Relaxed structures from a DFT study of interstitial Rh in Si (Fd-3m)

They can include metastable forms and reference structures, such as a clean host or a free molecule. Learned potentials proposed many of the starting structures, and made any amorphous part.

A periodic cell (RhSi216, charge -1), relaxed in HSE06:
217
Lattice="16.3327 0 0 0 0 16.3327 0 -16.3327 0" pbc="T T T"
Si 0.686 -15.66 0.682
Si 11.576 -15.652 0.675
Si 6.107 -15.635 0.652
Si 3.362 -12.89 0.654
Si 8.849 -12.936 0.679
Si 14.293 -12.932 0.682
Si 0.671 -10.199 0.681
Si 6.132 -10.214 0.682
Si 11.568 -10.21 0.681
Si 3.404 -7.488 0.682
Si 8.848 -7.488 0.68
Si 14.285 -7.48 0.681
Si 0.682 -4.763 0.681
Si 6.124 -4.771 0.675
Si 11.562 -4.757 0.682
Si 3.408 -2.044 0.679
Si 8.822 -2.017 0.705
Si 14.293 -2.042 0.68
Si 4.717 -14.245 1.94
Si 10.219 -14.293 2.034
Si 15.657 -14.293 2.041
Si 2.025 -11.553 2.05
Si 7.484 -11.586 2.044
Si 12.931 -11.57 2.043
Si 4.766 -8.852 2.041
Si 10.208 -8.848 2.043
Si 15.645 -8.84 2.041
Si 2.042 -6.126 2.043
Si 7.487 -6.128 2.04
Si 12.925 -6.119 2.042
Si 4.766 -3.414 2.034
Si 10.199 -3.394 2.042
Si 15.653 -3.403 2.043
Si 2.058 -0.678 2.044
Si 12.933 -0.682 2.04
Si 7.451 -0.646 2.077
Si 3.401 -15.656 3.399
Si 14.294 -15.653 3.402
Si 8.876 -15.635 3.42
Si 0.681 -12.933 3.409
Si 6.129 -12.928 3.399
Si 11.569 -12.929 3.404
Si 3.405 -10.209 3.409
Si 8.845 -10.214 3.395
Si 14.292 -10.207 3.403
Si 0.68 -7.487 3.403
Si 6.125 -7.488 3.402
Si 11.572 -7.488 3.402
Si 3.402 -4.764 3.404
Si 8.853 -4.771 3.403
Si 14.293 -4.767 3.402
Si 6.107 -2.071 3.42
Si 0.686 -2.04 3.395
Si 11.576 -2.048 3.403
Rh 5.846 -15.374 3.681
Si 2.049 -14.301 4.754
Si 12.931 -14.292 4.764
Si 7.587 -14.245 4.81
Si 4.774 -11.577 4.754
Si 10.216 -11.557 4.766
Si 15.652 -11.569 4.763
Si 7.487 -8.852 4.762
Si 2.042 -8.847 4.763
Si 12.935 -8.844 4.764
Si 4.764 -6.126 4.763
Si 10.212 -6.13 4.763
Si 15.65 -6.13 4.764
Si 2.029 -3.411 4.766
Si 7.493 -3.414 4.762
Si 12.936 -3.407 4.763
Si 4.717 -0.782 4.81
Si 10.219 -0.688 4.762
Si 15.657 -0.681 4.762
Si 6.128 -15.656 6.127
Si 11.569 -15.651 6.126
Si 0.681 -15.646 6.122
Si 3.413 -12.941 6.114
Si 14.291 -12.93 6.126
Si 0.684 -10.212 6.125
Si 6.119 -10.209 6.122
Si 11.576 -10.201 6.125
Si 3.402 -7.486 6.125
Si 8.845 -7.488 6.123
Si 14.293 -7.488 6.126
Si 0.673 -4.771 6.125
Si 6.124 -4.764 6.126
Si 11.571 -4.766 6.124
Si 8.849 -2.044 6.119
Si 14.293 -2.04 6.123
Si 8.873 -12.89 6.166
Si 3.362 -2.068 6.166
Si 4.774 -14.301 7.478
Si 10.216 -14.289 7.498
Si 15.652 -14.292 7.486
Si 2.051 -11.579 7.476
Si 7.478 -11.553 7.502
Si 12.931 -11.568 7.487
Si 4.764 -8.847 7.486
Si 10.208 -8.845 7.487
Si 15.655 -8.85 7.485
Si 2.041 -6.125 7.487
Si 7.484 -6.126 7.485
Si 12.931 -6.126 7.486
Si 4.762 -3.411 7.498
Si 10.208 -3.403 7.482
Si 15.651 -3.403 7.486
Si 2.025 -0.673 7.502
Si 7.484 -0.679 7.469
Si 12.931 -0.679 7.485
Si 8.845 -15.66 8.842
Si 14.292 -15.652 8.848
Si 3.405 -15.646 8.846
Si 0.684 -12.93 8.843
Si 6.119 -12.933 8.846
Si 3.403 -10.212 8.843
Si 14.292 -10.208 8.847
Si 0.681 -7.487 8.847
Si 6.124 -7.487 8.848
Si 11.568 -7.485 8.848
Si 8.847 -4.763 8.845
Si 14.29 -4.763 8.848
Si 6.132 -2.04 8.841
Si 11.569 -2.041 8.845
Si 11.576 -12.93 8.854
Si 8.847 -10.199 8.856
Si 3.402 -4.771 8.854
Si 0.672 -2.041 8.856
Si 2.042 -14.292 10.208
Si 7.487 -14.293 10.203
Si 12.935 -14.291 10.21
Si 4.764 -11.569 10.208
Si 10.208 -11.569 10.21
Si 15.655 -11.57 10.205
Si 2.042 -8.85 10.205
Si 7.486 -8.84 10.215
Si 12.93 -8.847 10.208
Si 4.764 -6.13 10.211
Si 10.207 -6.123 10.209
Si 15.652 -6.125 10.208
Si 2.041 -3.403 10.21
Si 7.484 -3.403 10.207
Si 12.928 -3.402 10.209
Si 4.766 -0.681 10.203
Si 10.208 -0.679 10.207
Si 15.645 -0.681 10.215
Si 0.68 -15.652 11.568
Si 6.125 -15.653 11.567
Si 11.572 -15.653 11.567
Si 3.402 -12.93 11.569
Si 8.845 -12.932 11.567
Si 14.293 -12.929 11.567
Si 0.68 -10.208 11.568
Si 6.124 -10.207 11.568
Si 11.568 -10.207 11.57
Si 3.401 -7.488 11.567
Si 8.847 -7.48 11.575
Si 14.291 -7.485 11.569
Si 0.68 -4.763 11.57
Si 6.126 -4.767 11.567
Si 11.568 -4.762 11.571
Si 3.404 -2.04 11.567
Si 8.848 -2.042 11.567
Si 14.285 -2.041 11.575
Si 4.764 -14.292 12.929
Si 10.212 -14.292 12.925
Si 15.65 -14.291 12.925
Si 2.041 -11.568 12.929
Si 7.484 -11.57 12.929
Si 12.931 -11.569 12.929
Si 4.764 -8.844 12.925
Si 10.207 -8.846 12.932
Si 15.652 -8.847 12.93
Si 2.041 -6.126 12.929
Si 7.485 -6.119 12.936
Si 12.929 -6.124 12.931
Si 4.764 -3.407 12.924
Si 10.206 -3.401 12.932
Si 15.651 -3.402 12.932
Si 2.042 -0.679 12.929
Si 7.487 -0.682 12.927
Si 12.925 -0.68 12.936
Si 3.402 -15.651 14.291
Si 8.853 -15.652 14.284
Si 14.293 -15.653 14.288
Si 0.673 -12.93 14.284
Si 6.124 -12.929 14.292
Si 11.571 -12.931 14.289
Si 3.402 -10.201 14.284
Si 8.846 -10.21 14.292
Si 14.29 -10.207 14.292
Si 0.679 -7.485 14.292
Si 6.126 -7.488 14.288
Si 11.567 -7.484 14.293
Si 3.404 -4.766 14.289
Si 8.845 -4.757 14.298
Si 14.29 -4.762 14.293
Si 0.682 -2.041 14.292
Si 6.124 -2.048 14.284
Si 11.562 -2.04 14.298
Si 2.029 -14.289 15.644
Si 7.493 -14.293 15.641
Si 12.936 -14.292 15.648
Si 4.762 -11.557 15.644
Si 4.764 -6.131 15.648
Si 4.766 -0.688 15.641
Si 10.208 -11.573 15.652
Si 15.65 -11.569 15.652
Si 2.041 -8.845 15.652
Si 7.484 -8.848 15.652
Si 12.928 -8.846 15.653
Si 10.206 -6.123 15.654
Si 15.651 -6.123 15.653
Si 2.045 -3.403 15.652
Si 7.485 -3.394 15.661
Si 12.928 -3.401 15.654
Si 10.199 -0.68 15.661
Si 15.653 -0.679 15.652

A periodic cell (RhSi216, net moment 1 μB), relaxed in HSE06:
217
Lattice="16.3327 0 0 0 0 16.3327 0 -16.3327 0" pbc="T T T"
Si 0.689 -15.653 0.68
Si 6.119 -15.65 0.682
Si 11.504 -15.637 0.696
Si 3.405 -12.926 0.681
Si 8.839 -12.924 0.677
Si 14.292 -12.949 0.678
Si 0.675 -10.211 0.68
Si 6.127 -10.206 0.68
Si 11.571 -10.211 0.679
Si 3.404 -7.495 0.68
Si 8.851 -7.485 0.681
Si 14.288 -7.483 0.68
Si 0.7 -4.78 0.677
Si 6.119 -4.771 0.681
Si 11.562 -4.748 0.684
Si 14.378 -2.105 0.744
Si 3.404 -2.043 0.682
Si 8.819 -2.048 0.687
Si 4.761 -14.289 2.044
Si 15.662 -14.294 2.038
Si 2.04 -11.568 2.041
Si 7.484 -11.565 2.043
Si 12.933 -11.576 2.036
Si 4.766 -8.85 2.042
Si 10.21 -8.848 2.041
Si 15.649 -8.846 2.041
Si 2.05 -6.136 2.045
Si 7.484 -6.128 2.041
Si 12.927 -6.118 2.039
Si 4.763 -3.405 2.044
Si 10.191 -3.402 2.041
Si 2.048 -0.679 2.043
Si 7.473 -0.679 2.048
Si 12.932 -0.692 2.027
Si 10.188 -14.27 2.063
Si 15.703 -3.45 2.089
Si 3.405 -15.652 3.407
Si 8.839 -15.656 3.408
Si 14.292 -15.655 3.384
Si 0.681 -12.93 3.403
Si 6.125 -12.93 3.403
Si 11.571 -12.924 3.409
Si 3.403 -10.209 3.402
Si 8.848 -10.207 3.403
Si 14.29 -10.211 3.4
Si 0.681 -7.49 3.404
Si 6.124 -7.488 3.403
Si 11.569 -7.484 3.401
Si 3.404 -4.766 3.405
Si 8.841 -4.767 3.406
Si 14.291 -4.779 3.418
Si 0.699 -2.038 3.419
Si 6.119 -2.042 3.409
Si 11.562 -2.045 3.387
Si 2.04 -14.292 4.764
Si 7.484 -14.29 4.767
Si 12.932 -14.297 4.756
Si 4.764 -11.569 4.763
Si 10.207 -11.565 4.767
Si 15.652 -11.57 4.763
Si 2.043 -8.849 4.764
Si 7.486 -8.847 4.764
Si 12.93 -8.848 4.762
Si 4.765 -6.126 4.765
Si 10.207 -6.125 4.764
Si 15.654 -6.135 4.774
Si 2.05 -3.406 4.775
Si 7.484 -3.402 4.767
Si 12.927 -3.4 4.757
Si 4.762 -0.68 4.771
Si 10.211 -0.682 4.759
Si 15.647 -0.681 4.758
Si 0.675 -15.653 6.122
Si 6.127 -15.653 6.127
Si 11.571 -15.653 6.121
Si 3.403 -12.931 6.123
Si 8.848 -12.93 6.126
Si 14.29 -12.933 6.122
Si 0.681 -10.209 6.124
Si 6.125 -10.208 6.124
Si 11.569 -10.206 6.126
Si 3.403 -7.486 6.125
Si 8.847 -7.486 6.125
Si 14.291 -7.49 6.129
Si 0.681 -4.765 6.129
Si 6.124 -4.764 6.127
Si 11.569 -4.762 6.123
Si 3.404 -2.041 6.134
Si 8.85 -2.042 6.124
Si 14.288 -2.042 6.122
Si 4.766 -14.291 7.482
Si 10.21 -14.292 7.484
Si 15.649 -14.292 7.486
Si 2.043 -11.569 7.484
Si 7.486 -11.569 7.486
Si 12.93 -11.571 7.485
Si 4.764 -8.847 7.486
Si 10.208 -8.847 7.486
Si 15.654 -8.847 7.486
Si 2.043 -6.125 7.488
Si 7.486 -6.125 7.486
Si 12.93 -6.123 7.487
Si 4.766 -3.403 7.489
Si 10.21 -3.402 7.487
Si 15.649 -3.402 7.485
Si 2.035 -0.681 7.486
Si 7.49 -0.681 7.486
Si 12.93 -0.681 7.486
Si 3.404 -15.652 8.838
Si 8.851 -15.652 8.848
Si 14.288 -15.652 8.85
Si 0.681 -12.929 8.843
Si 6.124 -12.93 8.845
Si 11.569 -12.932 8.849
Si 3.403 -10.208 8.846
Si 8.847 -10.208 8.847
Si 14.291 -10.203 8.842
Si 0.681 -7.485 8.848
Si 6.125 -7.486 8.847
Si 11.569 -7.487 8.845
Si 3.403 -4.763 8.848
Si 8.848 -4.764 8.846
Si 14.29 -4.761 8.85
Si 0.675 -2.041 8.849
Si 6.127 -2.041 8.845
Si 11.571 -2.041 8.85
Si 2.05 -14.288 10.197
Si 7.484 -14.292 10.205
Si 12.927 -14.294 10.214
Si 4.765 -11.568 10.207
Si 10.207 -11.569 10.208
Si 15.654 -11.559 10.198
Si 2.043 -8.845 10.208
Si 7.486 -8.847 10.208
Si 12.93 -8.846 10.209
Si 4.764 -6.124 10.208
Si 10.207 -6.129 10.204
Si 15.652 -6.124 10.208
Si 2.04 -3.402 10.207
Si 7.484 -3.404 10.204
Si 12.932 -3.397 10.215
Si 4.762 -0.681 10.201
Si 10.211 -0.679 10.212
Si 15.647 -0.68 10.214
Si 0.699 -15.656 11.553
Si 6.119 -15.651 11.562
Si 11.562 -15.648 11.585
Si 3.404 -12.928 11.567
Si 8.841 -12.927 11.566
Si 14.291 -12.915 11.554
Si 0.681 -10.204 11.567
Si 6.124 -10.206 11.569
Si 11.569 -10.21 11.571
Si 3.403 -7.484 11.57
Si 8.848 -7.487 11.569
Si 14.29 -7.483 11.572
Si 0.681 -4.764 11.569
Si 6.125 -4.764 11.568
Si 11.571 -4.77 11.562
Si 3.405 -2.042 11.565
Si 8.839 -2.038 11.563
Si 14.292 -2.039 11.588
Si 4.763 -14.289 12.928
Si 10.191 -14.292 12.931
Si 15.703 -14.244 12.883
Si 2.05 -11.558 12.927
Si 7.484 -11.566 12.93
Si 12.927 -11.575 12.933
Si 4.766 -8.843 12.93
Si 10.21 -8.846 12.93
Si 15.649 -8.848 12.931
Si 2.04 -6.126 12.931
Si 7.484 -6.128 12.929
Si 12.932 -6.117 12.935
Si 4.761 -3.405 12.927
Si 10.188 -3.424 12.909
Si 15.662 -3.399 12.933
Si 2.048 -0.682 12.928
Si 7.473 -0.682 12.924
Si 12.932 -0.669 12.944
Si 14.379 -15.589 14.227
Si 3.404 -15.651 14.29
Si 8.82 -15.646 14.284
Si 0.699 -12.914 14.295
Si 6.119 -12.923 14.29
Si 11.562 -12.946 14.287
Si 3.404 -10.199 14.291
Si 8.851 -10.209 14.291
Si 14.288 -10.211 14.291
Si 0.675 -7.483 14.292
Si 6.127 -7.488 14.292
Si 11.571 -7.483 14.292
Si 3.405 -4.768 14.291
Si 8.839 -4.769 14.294
Si 14.292 -4.745 14.294
Si 11.504 -2.057 14.275
Si 0.689 -2.041 14.291
Si 6.119 -2.044 14.289
Si 12.932 -14.306 15.641
Si 2.048 -14.289 15.654
Si 7.473 -14.285 15.653
Si 4.762 -11.562 15.652
Si 10.211 -11.574 15.651
Si 15.647 -11.575 15.652
Si 2.035 -8.847 15.652
Si 7.491 -8.847 15.652
Si 12.93 -8.847 15.652
Si 4.762 -6.132 15.652
Si 10.211 -6.12 15.654
Si 15.647 -6.119 15.653
Si 2.048 -3.404 15.651
Si 7.473 -3.409 15.651
Si 12.932 -3.388 15.664
Si 4.762 -0.681 15.652
Si 10.152 -0.681 15.652
Rh 13.066 -0.681 15.652
Si 15.679 -0.681 15.652

A periodic cell (RhSi216, charge +1, net moment 2 μB), relaxed in HSE06:
217
Lattice="16.3327 0 0 0 0 16.3327 0 -16.3327 0" pbc="T T T"
Si 6.124 -15.653 0.68
Si 0.677 -15.642 0.69
Si 11.509 -15.592 0.74
Si 3.403 -12.93 0.682
Si 8.832 -12.915 0.676
Si 14.301 -12.934 0.69
Si 0.68 -10.208 0.682
Si 6.122 -10.205 0.68
Si 11.57 -10.207 0.68
Si 3.406 -7.489 0.68
Si 8.847 -7.486 0.682
Si 14.291 -7.487 0.68
Si 0.696 -4.779 0.676
Si 6.125 -4.763 0.682
Si 11.56 -4.76 0.69
Si 8.851 -2.051 0.69
Si 14.351 -2.101 0.74
Si 3.403 -2.041 0.68
Si 4.764 -14.291 2.042
Si 2.044 -11.566 2.042
Si 7.478 -11.561 2.046
Si 12.929 -11.568 2.04
Si 4.764 -8.847 2.043
Si 10.208 -8.847 2.042
Si 15.652 -8.846 2.042
Si 2.05 -6.133 2.046
Si 7.484 -6.127 2.042
Si 12.931 -6.125 2.04
Si 4.763 -3.403 2.042
Si 2.042 -0.681 2.04
Si 7.485 -0.68 2.04
Si 15.662 -14.281 2.051
Si 10.163 -14.247 2.087
Si 10.199 -3.412 2.051
Si 15.697 -3.448 2.087
Si 12.931 -0.68 2.052
Si 3.403 -15.651 3.402
Si 8.831 -15.657 3.418
Si 14.301 -15.642 3.399
Si 0.688 -12.922 3.41
Si 6.122 -12.929 3.404
Si 11.574 -12.915 3.418
Si 3.404 -10.207 3.403
Si 8.846 -10.205 3.404
Si 14.293 -10.208 3.402
Si 0.682 -7.489 3.404
Si 6.124 -7.487 3.403
Si 11.568 -7.486 3.402
Si 3.406 -4.765 3.404
Si 8.839 -4.771 3.41
Si 14.286 -4.779 3.418
Si 11.56 -2.051 3.399
Si 0.696 -2.037 3.418
Si 6.125 -2.043 3.402
Si 2.044 -14.291 4.766
Si 7.477 -14.287 4.772
Si 12.929 -14.292 4.765
Si 4.763 -11.568 4.765
Si 10.204 -11.561 4.772
Si 15.652 -11.566 4.766
Si 2.043 -8.848 4.765
Si 7.485 -8.846 4.765
Si 12.93 -8.847 4.763
Si 4.765 -6.126 4.765
Si 10.208 -6.127 4.766
Si 15.657 -6.133 4.772
Si 2.05 -3.407 4.772
Si 7.484 -3.403 4.766
Si 12.931 -3.401 4.764
Si 4.764 -0.68 4.763
Si 10.209 -0.68 4.764
Si 15.651 -0.681 4.765
Si 0.68 -15.651 6.125
Si 6.122 -15.652 6.128
Si 11.57 -15.653 6.126
Si 3.404 -12.929 6.126
Si 8.845 -12.929 6.128
Si 14.293 -12.93 6.125
Si 0.681 -10.207 6.126
Si 6.124 -10.207 6.125
Si 11.569 -10.205 6.128
Si 3.403 -7.486 6.125
Si 8.846 -7.487 6.126
Si 14.291 -7.489 6.128
Si 0.682 -4.765 6.128
Si 6.124 -4.764 6.126
Si 11.568 -4.763 6.125
Si 3.406 -2.041 6.128
Si 8.847 -2.043 6.125
Si 14.291 -2.041 6.126
Si 4.764 -14.29 7.486
Si 10.208 -14.291 7.485
Si 15.653 -14.291 7.486
Si 2.043 -11.568 7.485
Si 7.485 -11.568 7.487
Si 12.93 -11.569 7.486
Si 4.764 -8.847 7.486
Si 10.207 -8.847 7.486
Si 15.654 -8.847 7.486
Si 2.043 -6.126 7.487
Si 7.485 -6.126 7.485
Si 12.93 -6.124 7.486
Si 4.764 -3.404 7.486
Si 10.208 -3.403 7.486
Si 15.653 -3.403 7.485
Si 2.041 -0.68 7.486
Si 7.487 -0.68 7.486
Si 12.93 -0.68 7.486
Si 3.406 -15.652 8.844
Si 8.847 -15.651 8.847
Si 14.291 -15.653 8.846
Si 0.682 -12.929 8.844
Si 6.124 -12.929 8.846
Si 11.568 -12.93 8.847
Si 3.403 -10.207 8.846
Si 8.846 -10.207 8.846
Si 14.291 -10.205 8.844
Si 0.682 -7.487 8.846
Si 6.124 -7.486 8.846
Si 11.569 -7.489 8.844
Si 3.404 -4.764 8.846
Si 8.846 -4.765 8.844
Si 14.293 -4.763 8.847
Si 0.68 -2.043 8.847
Si 6.122 -2.041 8.844
Si 11.57 -2.041 8.846
Si 2.05 -14.287 10.2
Si 7.484 -14.291 10.206
Si 12.931 -14.292 10.207
Si 4.765 -11.568 10.207
Si 10.208 -11.566 10.205
Si 15.657 -11.561 10.2
Si 2.043 -8.846 10.207
Si 7.485 -8.848 10.207
Si 12.93 -8.847 10.209
Si 4.763 -6.126 10.207
Si 10.204 -6.133 10.2
Si 15.652 -6.127 10.206
Si 2.044 -3.403 10.205
Si 7.478 -3.407 10.2
Si 12.929 -3.401 10.207
Si 4.764 -0.68 10.209
Si 10.209 -0.681 10.207
Si 15.651 -0.68 10.207
Si 0.696 -15.657 11.553
Si 6.125 -15.651 11.569
Si 11.56 -15.642 11.573
Si 3.406 -12.929 11.568
Si 8.839 -12.922 11.561
Si 14.286 -12.914 11.553
Si 0.682 -10.205 11.568
Si 6.124 -10.207 11.568
Si 11.568 -10.208 11.569
Si 3.404 -7.487 11.568
Si 8.846 -7.489 11.568
Si 14.293 -7.486 11.569
Si 0.688 -4.771 11.561
Si 6.122 -4.765 11.568
Si 11.574 -4.779 11.553
Si 14.301 -2.051 11.573
Si 3.403 -2.043 11.569
Si 8.832 -2.037 11.554
Si 4.763 -14.291 12.93
Si 10.198 -14.281 12.92
Si 15.697 -14.246 12.885
Si 2.05 -11.561 12.926
Si 7.484 -11.566 12.93
Si 12.931 -11.568 12.931
Si 4.764 -8.847 12.929
Si 10.208 -8.846 12.93
Si 15.653 -8.847 12.93
Si 2.044 -6.127 12.93
Si 7.477 -6.133 12.926
Si 12.929 -6.126 12.931
Si 4.764 -3.403 12.93
Si 10.163 -3.448 12.886
Si 15.662 -3.412 12.92
Si 2.043 -0.68 12.931
Si 7.485 -0.681 12.931
Si 12.93 -0.681 12.92
Si 14.351 -15.592 14.231
Si 11.509 -2.101 14.231
Si 3.404 -15.653 14.292
Si 8.85 -15.642 14.281
Si 0.696 -12.914 14.296
Si 6.125 -12.93 14.29
Si 11.56 -12.934 14.281
Si 3.406 -10.205 14.291
Si 8.847 -10.208 14.29
Si 14.291 -10.207 14.292
Si 0.68 -7.486 14.29
Si 6.122 -7.489 14.291
Si 11.57 -7.487 14.292
Si 3.403 -4.763 14.29
Si 8.831 -4.779 14.296
Si 14.301 -4.76 14.281
Si 0.677 -2.051 14.281
Si 6.124 -2.041 14.292
Si 2.043 -14.292 15.651
Si 7.485 -14.292 15.653
Si 12.93 -14.281 15.652
Si 4.764 -11.569 15.652
Si 10.209 -11.568 15.653
Si 15.651 -11.568 15.651
Si 2.041 -8.847 15.652
Si 7.487 -8.847 15.652
Si 12.93 -8.847 15.652
Si 4.764 -6.124 15.652
Si 10.209 -6.125 15.651
Si 15.651 -6.126 15.653
Si 2.042 -3.401 15.653
Si 7.485 -3.401 15.651
Si 12.931 -3.413 15.652
Si 4.764 -0.68 15.652
Si 10.197 -0.68 15.651
Rh 12.931 -0.679 15.651
Si 15.663 -0.681 15.653

A periodic cell (RhSi216, net moment 1 μB), relaxed in HSE06:
217
Lattice="16.3327 0 0 0 0 16.3327 0 -16.3327 0" pbc="T T T"
Si 6.128 -15.654 0.679
Si 0.665 -15.645 0.684
Si 11.553 -15.587 0.696
Si 3.402 -12.934 0.68
Si 8.841 -12.922 0.677
Si 14.298 -12.903 0.687
Si 0.687 -10.201 0.681
Si 6.123 -10.21 0.68
Si 11.567 -10.201 0.682
Si 3.412 -7.487 0.68
Si 8.843 -7.487 0.68
Si 14.293 -7.487 0.682
Si 0.697 -4.782 0.676
Si 6.127 -4.758 0.68
Si 11.569 -4.772 0.68
Si 14.354 -2.129 0.744
Si 3.4 -2.038 0.68
Si 8.866 -2.042 0.678
Si 4.765 -14.293 2.041
Si 15.652 -14.274 2.041
Si 2.045 -11.567 2.041
Si 7.482 -11.567 2.043
Si 12.929 -11.556 2.048
Si 4.767 -8.849 2.042
Si 10.206 -8.844 2.044
Si 15.654 -8.846 2.043
Si 2.053 -6.133 2.045
Si 7.485 -6.123 2.04
Si 12.929 -6.131 2.043
Si 4.763 -3.4 2.041
Si 10.211 -3.412 2.038
Si 2.035 -0.678 2.039
Si 7.493 -0.683 2.036
Si 12.942 -0.683 2.027
Si 10.187 -14.271 2.063
Si 15.699 -3.453 2.088
Si 3.401 -15.652 3.401
Si 8.841 -15.654 3.409
Si 14.295 -15.645 3.386
Si 0.684 -12.924 3.405
Si 6.124 -12.931 3.403
Si 11.572 -12.922 3.408
Si 3.405 -10.207 3.403
Si 8.846 -10.208 3.403
Si 14.292 -10.202 3.409
Si 0.683 -7.487 3.404
Si 6.126 -7.486 3.402
Si 11.569 -7.487 3.406
Si 3.407 -4.764 3.404
Si 8.847 -4.764 3.403
Si 14.287 -4.782 3.418
Si 0.696 -2.042 3.417
Si 6.128 -2.04 3.399
Si 11.571 -2.042 3.383
Si 2.042 -14.29 4.764
Si 7.482 -14.29 4.767
Si 12.932 -14.294 4.759
Si 4.764 -11.569 4.764
Si 10.207 -11.567 4.767
Si 15.652 -11.567 4.766
Si 2.043 -8.848 4.764
Si 7.486 -8.847 4.763
Si 12.93 -8.845 4.77
Si 4.766 -6.126 4.764
Si 10.209 -6.123 4.764
Si 15.656 -6.133 4.775
Si 2.052 -3.405 4.773
Si 7.486 -3.402 4.763
Si 12.931 -3.397 4.758
Si 4.765 -0.68 4.762
Si 10.213 -0.683 4.756
Si 15.65 -0.678 4.757
Si 0.679 -15.652 6.123
Si 6.123 -15.652 6.126
Si 11.57 -15.654 6.121
Si 3.403 -12.93 6.125
Si 8.847 -12.931 6.126
Si 14.292 -12.933 6.123
Si 0.681 -10.207 6.126
Si 6.125 -10.207 6.124
Si 11.57 -10.21 6.126
Si 3.403 -7.486 6.125
Si 8.848 -7.486 6.123
Si 14.291 -7.487 6.133
Si 0.682 -4.763 6.128
Si 6.126 -4.764 6.124
Si 11.57 -4.758 6.122
Si 3.407 -2.041 6.129
Si 8.85 -2.04 6.121
Si 14.291 -2.038 6.121
Si 4.764 -14.29 7.485
Si 10.209 -14.293 7.484
Si 15.652 -14.293 7.487
Si 2.042 -11.569 7.486
Si 7.486 -11.569 7.485
Si 12.93 -11.573 7.485
Si 4.764 -8.847 7.485
Si 10.208 -8.848 7.482
Si 15.653 -8.848 7.489
Si 2.042 -6.126 7.487
Si 7.486 -6.126 7.483
Si 12.93 -6.118 7.485
Si 4.764 -3.404 7.485
Si 10.209 -3.4 7.486
Si 15.652 -3.4 7.485
Si 2.04 -0.68 7.486
Si 7.487 -0.68 7.485
Si 12.93 -0.68 7.485
Si 3.404 -15.652 8.845
Si 8.849 -15.652 8.848
Si 14.29 -15.654 8.85
Si 0.681 -12.931 8.845
Si 6.125 -12.93 8.846
Si 11.569 -12.933 8.847
Si 3.403 -10.207 8.847
Si 8.847 -10.207 8.845
Si 14.291 -10.21 8.844
Si 0.68 -7.486 8.848
Si 6.125 -7.486 8.846
Si 11.569 -7.487 8.837
Si 3.402 -4.764 8.847
Si 8.845 -4.764 8.842
Si 14.291 -4.758 8.849
Si 0.678 -2.04 8.849
Si 6.12 -2.041 8.842
Si 11.569 -2.038 8.849
Si 2.046 -14.29 10.204
Si 7.486 -14.29 10.207
Si 12.929 -14.294 10.212
Si 4.764 -11.569 10.207
Si 10.208 -11.567 10.205
Si 15.654 -11.567 10.204
Si 2.041 -8.846 10.208
Si 7.485 -8.848 10.206
Si 12.93 -8.845 10.201
Si 4.762 -6.126 10.207
Si 10.205 -6.133 10.196
Si 15.652 -6.123 10.207
Si 2.041 -3.402 10.208
Si 7.476 -3.405 10.198
Si 12.93 -3.397 10.213
Si 4.763 -0.68 10.209
Si 10.211 -0.678 10.214
Si 15.647 -0.683 10.215
Si 0.687 -15.654 11.562
Si 6.127 -15.652 11.57
Si 11.565 -15.645 11.584
Si 3.404 -12.931 11.568
Si 8.844 -12.924 11.566
Si 14.288 -12.922 11.563
Si 0.681 -10.208 11.568
Si 6.123 -10.207 11.568
Si 11.568 -10.201 11.562
Si 3.401 -7.486 11.569
Si 8.845 -7.487 11.566
Si 14.291 -7.488 11.564
Si 0.681 -4.764 11.568
Si 6.121 -4.763 11.567
Si 11.573 -4.782 11.553
Si 3.4 -2.04 11.571
Si 8.832 -2.041 11.553
Si 14.289 -2.042 11.588
Si 4.763 -14.293 12.93
Si 10.209 -14.274 12.93
Si 15.674 -14.27 12.908
Si 2.045 -11.567 12.928
Si 7.483 -11.567 12.93
Si 12.931 -11.556 12.923
Si 4.76 -8.848 12.929
Si 10.206 -8.846 12.928
Si 15.655 -8.844 12.927
Si 2.043 -6.123 12.93
Si 7.475 -6.133 12.926
Si 12.932 -6.131 12.928
Si 10.161 -3.453 12.883
Si 4.765 -3.4 12.93
Si 15.649 -3.412 12.933
Si 2.034 -0.683 12.935
Si 7.492 -0.678 12.932
Si 12.919 -0.682 12.944
Si 11.506 -2.129 14.227
Si 3.399 -15.654 14.292
Si 8.863 -15.646 14.287
Si 14.307 -15.587 14.275
Si 0.687 -12.922 14.294
Si 6.126 -12.934 14.29
Si 11.563 -12.902 14.284
Si 3.405 -10.21 14.291
Si 8.84 -10.201 14.29
Si 14.293 -10.201 14.289
Si 0.685 -7.488 14.291
Si 6.116 -7.487 14.291
Si 11.568 -7.487 14.289
Si 3.4 -4.758 14.291
Si 8.831 -4.782 14.295
Si 14.291 -4.772 14.291
Si 0.661 -2.042 14.293
Si 6.128 -2.038 14.291
Si 10.222 -0.683 15.64
Si 2.037 -14.294 15.653
Si 7.491 -14.294 15.65
Si 12.93 -14.235 15.652
Si 4.764 -11.574 15.652
Si 10.202 -11.556 15.653
Si 15.659 -11.556 15.651
Si 2.049 -8.845 15.652
Si 7.479 -8.845 15.652
Si 12.93 -8.845 15.652
Si 4.764 -6.118 15.652
Si 10.206 -6.131 15.653
Si 15.654 -6.131 15.65
Si 2.036 -3.397 15.652
Si 7.492 -3.397 15.651
Si 12.93 -3.43 15.652
Rh 12.931 -0.816 15.651
Si 4.764 -0.68 15.652
Si 15.638 -0.682 15.663
